Relaxed structures from a DFT study of these cases:
- bis(ethylcyclopentadienyl)ruthenium adsorbed on a full inhibitor layer of 3-hexyne (bound by hexyne → C6H9* + ½ H2; 3.4 per nm²), less one molecule per cell, on bare W(110)
- the reaction Ru(EtCp)2 → Ru(EtCp)* + EtCp* (Ru(EtCp)2 = bis(ethylcyclopentadienyl)ruthenium) at a full inhibitor layer of 3-hexyne (bound by hexyne → C6H9* + ½ H2; 3.4 per nm²) on bare W(110)
- the reaction Ru(EtCp)2 → C14H17Ru* + H* (by C-H scission; Ru(EtCp)2 = bis(ethylcyclopentadienyl)ruthenium) at a full inhibitor layer of 3-hexyne (bound by hexyne → C6H9* + ½ H2; 3.4 per nm²), less one molecule per cell, on bare W(110)
- bis(ethylcyclopentadienyl)ruthenium adsorbed on a full inhibitor layer of 3-hexyne (bound by hexyne → C6H9* + ½ H2; 3.4 per nm²) on bare W(110)
- the reaction Ru(EtCp)2 → C14H17Ru* + H* (by C-H scission; Ru(EtCp)2 = bis(ethylcyclopentadienyl)ruthenium) at a full inhibitor layer of 3-hexyne (bound by hexyne → C6H9* + ½ H2; 3.4 per nm²) on bare W(110)

They can include metastable forms and reference structures, such as a clean host or a free molecule. Learned potentials proposed many of the starting structures, and made any amorphous part.

A slab (C44H63RuW84), relaxed in r2SCAN+rVV10 with the first 42 atoms held:
192
Lattice="12.9382 0 0 -5.9863 11.47 0 0 0 32.5" pbc="T T F"
W 3.862 0.273 6
W 11.586 0.819 6
W 6.373 1.365 6
W 1.159 1.912 6
W 8.883 2.458 6
W 3.669 3.004 6
W -1.545 3.55 6
W 6.179 4.096 6
W 0.965 4.643 6
W 8.69 5.189 6
W 3.476 5.735 6
W -1.738 6.281 6
W 5.986 6.827 6
W 0.772 7.374 6
W 8.497 7.92 6
W 3.283 8.466 6
W -1.931 9.012 6
W 5.793 9.558 6
W 0.579 10.104 6
W -4.635 10.651 6
W 3.09 11.197 6
W 0 0 8.235
W 7.724 0.546 8.235
W 2.51 1.092 8.235
W 10.235 1.639 8.235
W 5.021 2.185 8.235
W -0.193 2.731 8.235
W 7.531 3.277 8.235
W 2.317 3.823 8.235
W 10.042 4.37 8.235
W 4.828 4.916 8.235
W -0.386 5.462 8.235
W 7.338 6.008 8.235
W 2.124 6.554 8.235
W -3.09 7.101 8.235
W 4.635 7.647 8.235
W -0.579 8.193 8.235
W 7.145 8.739 8.235
W 1.931 9.285 8.235
W -3.283 9.832 8.235
W 4.441 10.378 8.235
W -0.772 10.924 8.235
W 8.518 7.915 10.443
W -4.638 10.645 10.433
W 3.851 0.293 10.476
W 11.562 0.801 10.494
W 6.364 1.362 10.471
W 1.156 1.918 10.483
W 8.882 2.434 10.462
W 3.673 3.027 10.454
W -1.541 3.554 10.475
W 6.173 4.084 10.484
W 0.973 4.654 10.492
W 8.689 5.172 10.463
W 3.473 5.739 10.465
W -1.734 6.293 10.454
W 5.99 6.822 10.482
W 0.776 7.374 10.474
W 3.302 8.472 10.514
W -1.924 9.026 10.485
W 5.809 9.561 10.461
W 0.578 10.1 10.479
W 3.07 11.185 10.485
W 2.519 1.1 12.614
W 10.037 4.367 12.598
W 7.361 6.003 12.645
W -3.097 7.064 12.631
W 7.125 8.734 12.616
W -3.306 9.839 12.634
W 0.058 0.04 12.693
W 7.736 0.528 12.667
W 10.203 1.678 12.663
W 4.981 2.186 12.735
W -0.204 2.736 12.678
W 7.543 3.279 12.658
W 2.331 3.827 12.677
W 4.841 4.944 12.668
W -0.419 5.445 12.673
W 2.159 6.578 12.743
W 4.656 7.656 12.687
W -0.583 8.179 12.668
W -0.766 10.973 12.742
W 1.881 9.275 12.763
W 4.462 10.386 12.767
C -1.617 9.55 14.095
C 6.235 10.15 14.141
C 5.843 3.538 14.165
C 0.598 3.992 14.223
C 6.636 4.717 14.231
C 1.227 5.265 14.163
C -2.378 8.357 14.177
C 2.834 10.583 14.225
C 9.399 0.417 14.255
C 5.551 8.906 14.252
C -0.908 10.484 14.932
C 6.843 11.202 14.921
C 5.151 2.546 14.958
C 1.775 6.321 14.982
H 2.95 8.671 15.106
C 2.32 9.552 15.075
H 1.044 7.083 15.238
H 0.044 10.073 15.21
H -4.143 10.357 15.221
H -0.182 2.331 15.331
H 3.387 3.717 15.262
H -3.256 6.772 15.326
H 12.114 0.398 15.397
H 5.798 1.807 15.422
H 10.511 1.892 15.355
H 7.528 6.284 15.393
H 8.088 2.505 15.512
C 0.242 3.322 15.544
C 7.255 5.229 15.533
C -2.78 7.746 15.511
C 9.745 1.127 15.559
H 8.215 4.712 15.643
H 4.689 7.454 15.57
C 5.42 8.264 15.624
H 3.567 0.334 15.67
C 3.961 2.953 15.789
H -1.608 4.406 15.829
H 3.674 5.639 15.772
H 6.376 7.768 15.817
C -4.88 10.953 15.766
H 1.579 0.433 16.024
H 3.285 2.12 15.977
H -0.837 6.958 15.984
H -3.557 8.377 15.961
H 1.174 3.126 16.088
C 2.729 6.054 16.118
C -1.617 11.184 16.052
C 8.561 1.819 16.219
H 10.204 0.414 16.253
C -0.723 4.119 16.408
C 1.686 9.78 16.432
H 7.805 1.104 16.543
C -1.615 7.551 16.467
H 4.291 9.869 16.529
H 1.145 10.719 16.52
H 5.045 0.351 16.627
H 5.47 5.535 16.746
H 2.938 6.98 16.66
H 1.004 8.969 16.701
H -5.099 10.44 16.712
H 4.246 3.367 16.765
H -0.253 5.031 16.777
C 6.452 5.067 16.815
H 2.308 5.346 16.846
H -1.179 8.507 16.757
C 5.101 9.195 16.786
H -2.065 10.469 16.756
H 6.308 4.01 17.045
H 8.89 2.39 17.091
H 5.962 9.796 17.072
H 2.466 9.794 17.202
H -1.049 3.529 17.269
H -1.936 7.028 17.371
H 6.989 5.527 17.648
H 12.619 0.586 17.737
H 7.645 8.355 17.669
H 4.804 8.618 17.666
H 2.327 1.276 18.094
H 1.15 3.47 18.494
H -2.976 9.436 18.534
C 7.94 8.485 18.699
C -0.253 0.516 18.813
H 2.887 3.621 18.783
C 2.105 1.616 19.11
C 1.971 3.141 19.134
C -3.769 9.05 19.157
H 4.742 11.057 19.382
C 0.866 0.938 19.601
H 2.952 1.312 19.731
C 5.696 11.462 19.684
H 6.194 7.652 19.83
C 7.174 8.108 19.843
Ru 7.512 10.264 19.905
H 1.764 3.496 20.145
C -3.78 9.017 20.584
C 12.167 0.101 21.024
C 0.531 0.686 20.972
C 7.921 8.439 21.02
H -2.996 9.378 21.235
H 1.168 0.895 21.819
H 5.658 11.261 21.916
H 7.61 5.973 22.244
C 7.537 8.136 22.432
H 6.45 8.187 22.53
H 9.122 6.695 22.79
C 8.035 6.758 22.872
H 7.948 8.907 23.09
H 7.76 6.551 23.908

A slab (C44H63RuW84), relaxed in r2SCAN+rVV10 with the first 42 atoms held:
192
Lattice="12.9382 0 0 -5.9863 11.47 0 0 0 32.5" pbc="T T F"
W 3.862 0.273 6
W 11.586 0.819 6
W 6.373 1.365 6
W 1.159 1.912 6
W 8.883 2.458 6
W 3.669 3.004 6
W -1.545 3.55 6
W 6.179 4.096 6
W 0.965 4.643 6
W 8.69 5.189 6
W 3.476 5.735 6
W -1.738 6.281 6
W 5.986 6.827 6
W 0.772 7.374 6
W 8.497 7.92 6
W 3.283 8.466 6
W -1.931 9.012 6
W 5.793 9.558 6
W 0.579 10.104 6
W -4.635 10.651 6
W 3.09 11.197 6
W 0 0 8.235
W 7.724 0.546 8.235
W 2.51 1.092 8.235
W 10.235 1.639 8.235
W 5.021 2.185 8.235
W -0.193 2.731 8.235
W 7.531 3.277 8.235
W 2.317 3.823 8.235
W 10.042 4.37 8.235
W 4.828 4.916 8.235
W -0.386 5.462 8.235
W 7.338 6.008 8.235
W 2.124 6.554 8.235
W -3.09 7.101 8.235
W 4.635 7.647 8.235
W -0.579 8.193 8.235
W 7.145 8.739 8.235
W 1.931 9.285 8.235
W -3.283 9.832 8.235
W 4.441 10.378 8.235
W -0.772 10.924 8.235
W 8.518 7.915 10.442
W -4.638 10.645 10.433
W 3.851 0.293 10.475
W 11.561 0.801 10.494
W 6.364 1.361 10.471
W 1.156 1.918 10.483
W 8.882 2.434 10.462
W 3.672 3.027 10.454
W -1.541 3.553 10.474
W 6.173 4.083 10.483
W 0.973 4.655 10.491
W 8.688 5.171 10.462
W 3.474 5.739 10.464
W -1.734 6.293 10.453
W 5.99 6.822 10.482
W 0.777 7.375 10.474
W 3.303 8.472 10.515
W -1.924 9.026 10.485
W 5.809 9.561 10.462
W 0.578 10.1 10.48
W 3.071 11.185 10.486
W 2.52 1.1 12.614
W 10.038 4.365 12.596
W 7.359 6.002 12.644
W -3.098 7.061 12.627
W 7.125 8.733 12.617
W -3.307 9.84 12.633
W 0.061 0.039 12.693
W 7.736 0.527 12.668
W 10.205 1.678 12.664
W 4.981 2.184 12.733
W -0.202 2.736 12.677
W 7.543 3.279 12.658
W 2.331 3.827 12.677
W 4.841 4.944 12.668
W -0.419 5.445 12.672
W 2.159 6.58 12.742
W 4.657 7.657 12.691
W -0.582 8.179 12.666
W -0.765 10.971 12.744
W 1.882 9.275 12.765
W 4.464 10.384 12.769
C -1.623 9.551 14.098
C 6.228 10.155 14.139
C 5.839 3.537 14.163
C 0.597 3.992 14.225
C 6.635 4.714 14.231
C 1.229 5.265 14.161
C -2.376 8.354 14.167
C 2.836 10.583 14.228
C 9.399 0.417 14.254
C 5.559 8.903 14.261
C -0.903 10.477 14.935
C 6.849 11.201 14.919
C 5.15 2.543 14.955
C 1.775 6.324 14.977
H 2.957 8.674 15.113
C 2.326 9.553 15.081
H 1.039 7.082 15.236
H 0.044 10.054 15.21
H -4.157 10.313 15.233
H 10.508 1.91 15.332
H 3.403 3.736 15.274
H -3.21 6.712 15.265
H 12.129 0.404 15.398
H 5.798 1.806 15.418
H -0.168 2.336 15.353
H 7.516 6.278 15.408
C 9.752 1.137 15.55
H 8.075 2.493 15.513
C 7.251 5.221 15.536
C -2.789 7.707 15.479
C 0.243 3.335 15.553
H 8.213 4.707 15.643
H 4.734 7.447 15.598
C 5.447 8.273 15.642
H 3.566 0.314 15.688
C 3.951 2.94 15.781
H -1.623 4.398 15.813
H 3.679 5.652 15.761
H 6.416 7.803 15.838
C -4.892 10.912 15.776
H 3.253 2.115 15.917
H -3.615 8.286 15.91
H -0.832 6.991 16.003
H 1.583 0.374 16.074
H 1.174 3.159 16.106
C 2.734 6.067 16.11
C -1.599 11.183 16.059
H 10.228 0.435 16.243
C 8.568 1.822 16.22
C -0.735 4.134 16.4
C 1.692 9.786 16.438
C -1.644 7.553 16.466
H 4.333 9.908 16.52
H 1.143 10.72 16.52
H 5.066 0.368 16.61
H 7.828 1.101 16.566
H 2.944 6.997 16.645
H 1.017 8.971 16.715
H -5.149 10.384 16.703
H 4.224 3.306 16.78
C 6.445 5.038 16.814
H -0.279 5.06 16.751
H 2.319 5.364 16.843
H 5.463 5.508 16.751
H -1.251 8.525 16.764
C 5.112 9.206 16.801
H -2.014 10.471 16.785
H 6.3 3.978 17.027
H 8.904 2.408 17.08
H 5.979 9.777 17.13
H 2.475 9.812 17.205
H -1.054 3.558 17.273
H -1.969 7.019 17.362
H -0.041 0.795 17.703
H 6.982 5.482 17.656
H 4.758 8.631 17.662
H -3.571 9.374 17.842
H 2.487 1.673 18.266
H 1.14 3.794 18.518
H 7.139 8.049 18.604
C -0.064 0.739 18.781
H 2.842 4.059 18.917
C -3.901 9.214 18.856
H -0.749 8.793 19.096
C 1.934 3.534 19.22
H -1.843 11.058 19.192
H 4.965 11.14 19.192
C 2.162 2.021 19.252
C 7.86 8.513 19.259
C 11.842 0.148 19.569
C 0.938 1.267 19.658
H 2.976 1.789 19.946
C -0.712 9.406 19.998
C -3.21 9.666 20.024
H 0.237 9.947 20.001
C -1.896 10.375 20.045
Ru -5.191 10.583 19.969
H 1.639 3.903 20.205
C 7.818 8.52 20.686
C 12.192 0.313 20.943
H -0.724 8.733 20.857
H -1.834 10.993 20.946
C 0.503 1.005 20.997
C -3.971 9.227 21.155
H 7.059 8.063 21.301
H 5.625 11.454 21.79
H 1.032 1.289 21.894
H -3.71 9.398 22.189

A slab (C30H45W84), relaxed in r2SCAN+rVV10 with the first 42 atoms held:
159
Lattice="12.9382 0 0 -5.9863 11.47 0 0 0 25" pbc="T T F"
W 3.862 0.273 6
W 11.586 0.819 6
W 6.373 1.365 6
W 1.159 1.912 6
W 8.883 2.458 6
W 3.669 3.004 6
W -1.545 3.55 6
W 6.179 4.096 6
W 0.965 4.643 6
W 8.69 5.189 6
W 3.476 5.735 6
W -1.738 6.281 6
W 5.986 6.827 6
W 0.772 7.374 6
W 8.497 7.92 6
W 3.283 8.466 6
W -1.931 9.012 6
W 5.793 9.558 6
W 0.579 10.104 6
W -4.635 10.651 6
W 3.09 11.197 6
W 0 0 8.235
W 7.724 0.546 8.235
W 2.51 1.092 8.235
W 10.235 1.639 8.235
W 5.021 2.185 8.235
W -0.193 2.731 8.235
W 7.531 3.277 8.235
W 2.317 3.823 8.235
W 10.042 4.37 8.235
W 4.828 4.916 8.235
W -0.386 5.462 8.235
W 7.338 6.008 8.235
W 2.124 6.554 8.235
W -3.09 7.101 8.235
W 4.635 7.647 8.235
W -0.579 8.193 8.235
W 7.145 8.739 8.235
W 1.931 9.285 8.235
W -3.283 9.832 8.235
W 4.441 10.378 8.235
W -0.772 10.924 8.235
W 8.517 7.916 10.443
W -4.638 10.645 10.435
W 3.85 0.292 10.475
W 11.562 0.801 10.496
W 6.364 1.361 10.47
W 1.155 1.916 10.485
W 8.882 2.434 10.461
W 3.672 3.026 10.454
W -1.541 3.553 10.474
W 6.173 4.084 10.483
W 0.973 4.654 10.491
W 8.689 5.172 10.462
W 3.474 5.74 10.464
W -1.734 6.293 10.452
W 5.991 6.823 10.482
W 0.777 7.374 10.473
W 3.303 8.472 10.514
W -1.924 9.025 10.484
W 5.81 9.563 10.464
W 0.577 10.099 10.479
W 3.071 11.185 10.485
W 2.518 1.098 12.617
W 10.038 4.368 12.596
W 7.361 6.003 12.644
W -3.099 7.065 12.63
W 7.125 8.736 12.622
W -3.308 9.841 12.634
W 0.06 0.039 12.707
W 7.734 0.527 12.665
W 10.202 1.679 12.662
W 4.98 2.184 12.731
W -0.204 2.736 12.679
W 7.543 3.279 12.656
W 2.331 3.827 12.676
W 4.841 4.944 12.667
W -0.419 5.446 12.67
W 2.161 6.58 12.74
W 4.658 7.657 12.688
W -0.585 8.179 12.667
W -0.768 10.971 12.742
W 1.88 9.275 12.762
W 4.463 10.385 12.769
C -1.621 9.545 14.095
C 5.839 3.535 14.161
C 0.596 3.996 14.219
C 6.635 4.712 14.227
C 1.229 5.267 14.158
C -2.386 8.356 14.179
C 6.23 10.154 14.153
C 2.835 10.582 14.225
C 9.392 0.419 14.252
C 5.554 8.905 14.259
C -0.919 10.484 14.934
C 6.815 11.215 14.941
C 5.145 2.544 14.953
C 1.776 6.323 14.978
H 2.946 8.672 15.109
C 2.32 9.555 15.077
H 1.043 7.084 15.235
H 0.033 10.078 15.217
H 10.491 1.906 15.35
H -0.193 2.348 15.343
H 3.387 3.723 15.256
H -3.246 6.762 15.325
H -4.181 10.379 15.333
H 12.07 0.408 15.391
H 5.789 1.803 15.416
H 7.521 6.275 15.399
H 8.054 2.492 15.485
C 0.236 3.339 15.545
C 7.252 5.219 15.531
C -2.788 7.744 15.514
C 9.729 1.136 15.554
H 8.213 4.703 15.639
H 4.703 7.435 15.561
C 5.427 8.25 15.626
H 3.53 0.31 15.657
C 3.947 2.945 15.777
H -1.614 4.425 15.821
H 3.673 5.638 15.766
H 6.388 7.762 15.816
C -4.942 10.977 15.837
H 3.263 2.114 15.938
H -0.824 7.008 15.98
H -3.577 8.362 15.959
C -1.641 11.182 16.046
H 1.501 0.458 16.12
H 1.166 3.145 16.092
C 2.73 6.058 16.113
C 8.537 1.826 16.204
H 10.187 0.431 16.255
C -0.723 4.153 16.399
C 1.686 9.791 16.432
H 7.791 1.108 16.543
C -1.621 7.567 16.472
H 4.316 9.866 16.543
H 1.138 10.726 16.512
H 5.009 0.369 16.611
H -0.251 5.075 16.739
H 5.46 5.505 16.737
H 2.943 6.985 16.65
H 1.01 8.977 16.709
H 4.222 3.339 16.765
C 6.444 5.04 16.807
H 2.31 5.354 16.844
H -1.216 8.529 16.783
C 5.098 9.16 16.803
H -5.207 10.459 16.769
H -2.072 10.467 16.761
H 6.304 3.981 17.026
H 8.859 2.419 17.064
H 5.968 9.729 17.123
H 2.467 9.818 17.2
H -1.038 3.585 17.277
H -1.926 7.013 17.362
H 6.973 5.494 17.648
H 4.755 8.567 17.655

A slab (C30H45W84), relaxed in r2SCAN+rVV10 with the first 42 atoms held:
159
Lattice="12.9382 0 0 -5.9863 11.47 0 0 0 25" pbc="T T F"
W 3.862 0.273 6
W 11.586 0.819 6
W 6.373 1.365 6
W 1.159 1.912 6
W 8.883 2.458 6
W 3.669 3.004 6
W -1.545 3.55 6
W 6.179 4.096 6
W 0.965 4.643 6
W 8.69 5.189 6
W 3.476 5.735 6
W -1.738 6.281 6
W 5.986 6.827 6
W 0.772 7.374 6
W 8.497 7.92 6
W 3.283 8.466 6
W -1.931 9.012 6
W 5.793 9.558 6
W 0.579 10.104 6
W -4.635 10.651 6
W 3.09 11.197 6
W 0 0 8.235
W 7.724 0.546 8.235
W 2.51 1.092 8.235
W 10.235 1.639 8.235
W 5.021 2.185 8.235
W -0.193 2.731 8.235
W 7.531 3.277 8.235
W 2.317 3.823 8.235
W 10.042 4.37 8.235
W 4.828 4.916 8.235
W -0.386 5.462 8.235
W 7.338 6.008 8.235
W 2.124 6.554 8.235
W -3.09 7.101 8.235
W 4.635 7.647 8.235
W -0.579 8.193 8.235
W 7.145 8.739 8.235
W 1.931 9.285 8.235
W -3.283 9.832 8.235
W 4.441 10.378 8.235
W -0.772 10.924 8.235
W 8.518 7.916 10.443
W -4.638 10.645 10.433
W 3.851 0.292 10.477
W 11.559 0.802 10.493
W 6.365 1.364 10.472
W 1.156 1.919 10.482
W 8.882 2.435 10.465
W 3.673 3.022 10.453
W -1.542 3.554 10.477
W 6.174 4.084 10.485
W 0.971 4.654 10.49
W 8.688 5.172 10.466
W 3.472 5.738 10.461
W -1.733 6.292 10.456
W 5.989 6.823 10.484
W 0.775 7.375 10.473
W 3.304 8.471 10.514
W -1.925 9.024 10.485
W 5.808 9.561 10.462
W 0.576 10.101 10.474
W 3.069 11.186 10.485
W 2.519 1.099 12.619
W 10.039 4.367 12.602
W 7.358 6.011 12.646
W -3.091 7.066 12.63
W 7.118 8.739 12.62
W -3.311 9.838 12.632
W 0.066 0.044 12.688
W 7.737 0.523 12.671
W 10.201 1.673 12.673
W 4.971 2.181 12.739
W -0.208 2.738 12.677
W 7.547 3.281 12.665
W 2.329 3.822 12.67
W 4.831 4.941 12.655
W -0.416 5.446 12.677
W 2.165 6.572 12.739
W 4.659 7.66 12.699
W -0.585 8.179 12.67
W -0.773 10.971 12.734
W 1.882 9.268 12.756
W 4.464 10.384 12.764
C -1.614 9.551 14.101
C 6.227 10.176 14.134
C 9.419 0.381 14.249
C 5.896 3.499 14.153
C 0.603 3.987 14.222
C 6.562 4.75 14.19
C 1.259 5.246 14.156
C -2.385 8.365 14.178
C 2.795 10.576 14.221
C 5.547 8.929 14.278
C -0.942 10.521 14.925
C 6.865 11.214 14.912
C 5.198 2.552 14.981
C 1.806 6.308 14.97
C 2.311 9.486 15.033
H 3.011 8.661 15.061
H 7.423 6.421 15.194
H 1.059 7.049 15.242
H 0.027 10.164 15.21
H 10.378 1.985 15.308
H -3.233 6.738 15.29
H -4.143 10.336 15.268
H 12.162 0.448 15.363
H 5.825 1.765 15.387
H -0.229 2.373 15.362
H 3.396 3.647 15.379
C 9.795 1.079 15.544
C 6.952 5.462 15.47
C -2.802 7.731 15.498
H 3.565 0.44 15.617
C 0.254 3.34 15.555
H 3.739 5.677 15.729
H 4.808 7.503 15.704
C 5.461 8.377 15.697
H 7.878 2.029 15.767
H 8.755 4.326 15.838
C -4.9 10.918 15.8
C 4.133 3.052 15.921
H -1.547 4.488 15.887
H 6.46 7.999 15.929
H -3.617 8.322 15.932
H 6.037 5.734 16.005
H -0.83 7.044 16.008
C -1.672 11.237 16.022
H 1.555 0.378 16.127
H 10.456 0.434 16.127
H 1.19 3.1 16.072
C 2.787 6.066 16.088
C 8.592 1.477 16.38
H 3.604 2.237 16.413
C -0.646 4.192 16.435
C 7.889 4.703 16.391
C 1.62 9.566 16.383
C -1.656 7.575 16.484
H 0.924 8.737 16.524
H 4.166 9.903 16.539
H 5.004 0.356 16.63
H 2.976 6.999 16.624
H 1.078 10.489 16.572
H 4.555 3.689 16.711
H -5.173 10.355 16.705
H -2.181 10.536 16.697
H 8.091 0.6 16.784
H 7.378 3.853 16.841
H -0.135 5.101 16.752
H 2.398 5.35 16.825
H -1.289 8.546 16.815
C 5.055 9.342 16.805
H 5.845 10.056 17.026
H 8.896 2.111 17.214
H 8.246 5.353 17.194
H 2.369 9.477 17.179
H -0.951 3.64 17.328
H -1.968 7.002 17.36
H 4.844 8.784 17.722

A slab (C44H63RuW84), relaxed in r2SCAN+rVV10 with the first 42 atoms held:
192
Lattice="12.9382 0 0 -5.9863 11.47 0 0 0 32.5" pbc="T T F"
W 3.862 0.273 6
W 11.586 0.819 6
W 6.373 1.365 6
W 1.159 1.912 6
W 8.883 2.458 6
W 3.669 3.004 6
W -1.545 3.55 6
W 6.179 4.096 6
W 0.965 4.643 6
W 8.69 5.189 6
W 3.476 5.735 6
W -1.738 6.281 6
W 5.986 6.827 6
W 0.772 7.374 6
W 8.497 7.92 6
W 3.283 8.466 6
W -1.931 9.012 6
W 5.793 9.558 6
W 0.579 10.104 6
W -4.635 10.651 6
W 3.09 11.197 6
W 0 0 8.235
W 7.724 0.546 8.235
W 2.51 1.092 8.235
W 10.235 1.639 8.235
W 5.021 2.185 8.235
W -0.193 2.731 8.235
W 7.531 3.277 8.235
W 2.317 3.823 8.235
W 10.042 4.37 8.235
W 4.828 4.916 8.235
W -0.386 5.462 8.235
W 7.338 6.008 8.235
W 2.124 6.554 8.235
W -3.09 7.101 8.235
W 4.635 7.647 8.235
W -0.579 8.193 8.235
W 7.145 8.739 8.235
W 1.931 9.285 8.235
W -3.283 9.832 8.235
W 4.441 10.378 8.235
W -0.772 10.924 8.235
W 3.677 3.03 10.437
W -4.636 10.638 10.433
W 3.85 0.286 10.468
W 11.564 0.795 10.483
W 6.366 1.367 10.454
W 1.163 1.913 10.471
W 8.887 2.453 10.458
W -1.531 3.543 10.468
W 6.177 4.091 10.474
W 0.972 4.657 10.486
W 8.697 5.185 10.479
W 3.472 5.749 10.455
W -1.745 6.28 10.495
W 5.993 6.829 10.485
W 0.77 7.377 10.477
W 8.524 7.917 10.458
W 3.298 8.474 10.517
W -1.93 9.008 10.502
W 5.807 9.561 10.462
W 0.576 10.097 10.474
W 3.065 11.191 10.478
W 7.737 0.557 12.648
W 2.521 1.094 12.594
W 10.211 1.682 12.636
W 7.333 6.025 12.638
W 7.124 8.737 12.627
W -3.296 9.818 12.648
W 0.066 0.036 12.684
W 4.969 2.191 12.704
W -0.159 2.722 12.658
W 7.502 3.301 12.651
W 2.344 3.828 12.652
W 10.031 4.396 12.707
W 4.824 4.967 12.651
W -0.357 5.45 12.663
W 2.157 6.588 12.744
W 4.643 7.682 12.7
W -0.589 8.183 12.7
W -0.767 10.992 12.705
W -3.079 7.061 12.769
W 1.868 9.286 12.766
W 4.452 10.398 12.764
H 11.025 2.987 13.728
C 5.814 3.559 14.128
C -1.579 9.6 14.082
C 6.174 10.191 14.129
C 0.708 3.919 14.242
C 1.27 5.227 14.187
C 2.801 10.633 14.186
C 9.411 0.452 14.253
C 6.558 4.764 14.26
C -2.371 8.435 14.319
C 5.567 8.902 14.282
H 9.286 4.406 14.741
C 9.962 5.296 14.714
C 5.105 2.573 14.908
H 9.24 6.093 14.924
C -0.95 10.614 14.895
C 6.77 11.244 14.923
C 1.799 6.332 14.96
H 3.006 8.763 15.103
C 2.323 9.602 15.062
H 0.008 10.277 15.243
H 12.038 0.484 15.323
H 3.434 3.852 15.277
H 1.025 7.035 15.261
H 3.412 0.417 15.427
H 5.748 1.834 15.368
H 1.154 2.191 15.375
H -4.277 10.368 15.36
H 8.105 2.583 15.488
H -0.484 2.675 15.544
C 0.536 3.079 15.516
H 3.785 5.777 15.525
C 9.609 1.042 15.647
H 10.428 1.766 15.64
H -1.322 4.314 15.6
C 6.996 5.23 15.649
H 7.252 6.29 15.595
C 3.907 2.977 15.725
H 5.276 7.299 15.695
C 5.686 8.308 15.688
H 3.152 2.198 15.767
C -1.959 5.154 15.84
C -2.639 8.224 15.812
H 6.768 8.19 15.829
H 7.939 4.728 15.866
H -1.306 6.022 15.865
C -5.054 10.928 15.878
C -1.766 11.349 15.915
C 2.907 6.245 15.965
H -3.233 7.334 15.969
H 7.494 1.061 16.11
C 8.347 1.739 16.139
H -0.527 7.824 16.113
H -3.275 9.043 16.151
H 9.891 0.242 16.339
H 1.388 0.365 16.28
H 3.193 7.245 16.287
C 1.733 9.832 16.439
H 4.817 0.594 16.479
H 1.045 10.667 16.529
C -1.386 8.177 16.688
H -5.391 10.331 16.736
H -2.227 10.681 16.65
H 4.163 3.228 16.76
H 5.102 5.327 16.767
H 1.222 8.937 16.8
H 5.351 10.162 16.777
C 0.872 3.709 16.858
C 6.122 4.973 16.87
H 2.635 5.692 16.871
C 5.146 9.096 16.874
H 1.942 3.871 16.953
H 0.36 4.657 17.019
H 4.075 8.967 16.993
H 6.096 3.909 17.104
H -1.117 9.154 17.084
H 8.467 2.111 17.157
C 10.366 4.862 17.193
H 2.539 10.042 17.151
H -1.534 7.496 17.525
H 11.175 2.813 17.584
H 0.566 3.032 17.658
H 6.571 5.484 17.724
H 9.065 6.624 17.721
H 5.62 8.743 17.794
C 10.533 3.623 17.897
C 9.427 5.635 17.959
H 0.635 6.668 18.481
C 9.693 3.618 19.052
C 9.003 4.867 19.088
Ru -1.804 5.227 19.252
C 0.091 6.315 19.346
H 0.932 4.266 19.673
H 9.595 2.813 19.764
H 8.29 5.18 19.835
H -1.258 8.036 19.842
C 0.249 5.044 19.977
C -0.909 7.039 20.066
C -0.653 4.988 21.083
C -1.381 6.219 21.141
H -0.779 4.153 21.757
H -3.102 7.301 21.753
C -2.37 6.616 22.189
H -2.924 5.731 22.516
H -1.155 8.176 23.088
C -1.694 7.277 23.392
H -0.973 6.599 23.852
H -2.427 7.559 24.15
